Relaxed crystal structures

CaB4O7 (Pnma), relaxed in r2SCAN:
{"group": "Pnma", "cell": {"a": 8.738, "b": 10.577, "c": 4.184}, "sites": [["Ca", "4c", 0.1557, 0.75, 0.2419], ["B", "8d", 0.0877, 0.1292, 0.3093], ["B", "8d", 0.3413, 1.001, 0.2955], ["O", "4c", 0.3511, 0.75, 0.7147], ["O", "8d", 0.4279, 0.1158, 0.2758], ["O", "8d", 0.1063, 0.1128, 0.6535], ["O", "8d", 0.3155, 0.9735, 0.6518]]}

CaBe2Si2O7 (Pmn21), relaxed in r2SCAN:
{"group": "Pmn2_1", "cell": {"a": 11.504, "b": 4.789, "c": 4.569}, "sites": [["Ca", "2a", 0, 0.3505, 0.99], ["Si", "4b", 0.3731, 0.1678, 0.9462], ["Be", "4b", 0.25, 0.6661, 0.9315], ["O", "2a", 0, 0.7129, 0.3276], ["O", "4b", 0.3669, 0.8419, 0.8605], ["O", "4b", 0.3701, 0.2301, 0.2921], ["O", "4b", 0.2271, 0.6449, 0.2872]]}
